Relaxed crystal structures

TlSbTe2 (R-3m), relaxed in r2SCAN+rVV10:
{"group": "R-3m", "cell": {"a": 4.438, "c": 23.419}, "sites": [["Tl", "3a", 0, 0, 0], ["Sb", "3b", 0, 0, 0.5], ["Te", "6c", 0, 0, 0.2402]]}

Cs2KSbBr6 (Fm-3m), relaxed in r2SCAN+rVV10:
{"group": "Fm-3m", "cell": {"a": 11.657}, "sites": [["Cs", "8c", 0.25, 0.25, 0.25], ["K", "4a", 0, 0, 0], ["Sb", "4b", 0.5, 0.5, 0.5], ["Br", "24e", 0.2616, 0, 0]]}

LiGeSbO5 (Cc), relaxed in r2SCAN+rVV10:
{"group": "Cc", "cell": {"a": 6.795, "b": 8.581, "c": 7.205, "beta": 114.5}, "sites": [["Li", "4a", 0.05, 0.3059, 0.27], ["Ge", "4a", -0.0391, 0.6724, 0.176], ["Sb", "4a", -0.0363, 0.0009, -0.0717], ["O", "4a", -0.0378, 0.0889, 0.1774], ["O", "4a", 0.0625, 0.2115, 0.535], ["O", "4a", 0.8519, 0.2071, 0.8048], ["O", "4a", 0.1495, 0.4567, 0.8435], ["O", "4a", 0.7641, 0.4423, 0.4954]]}
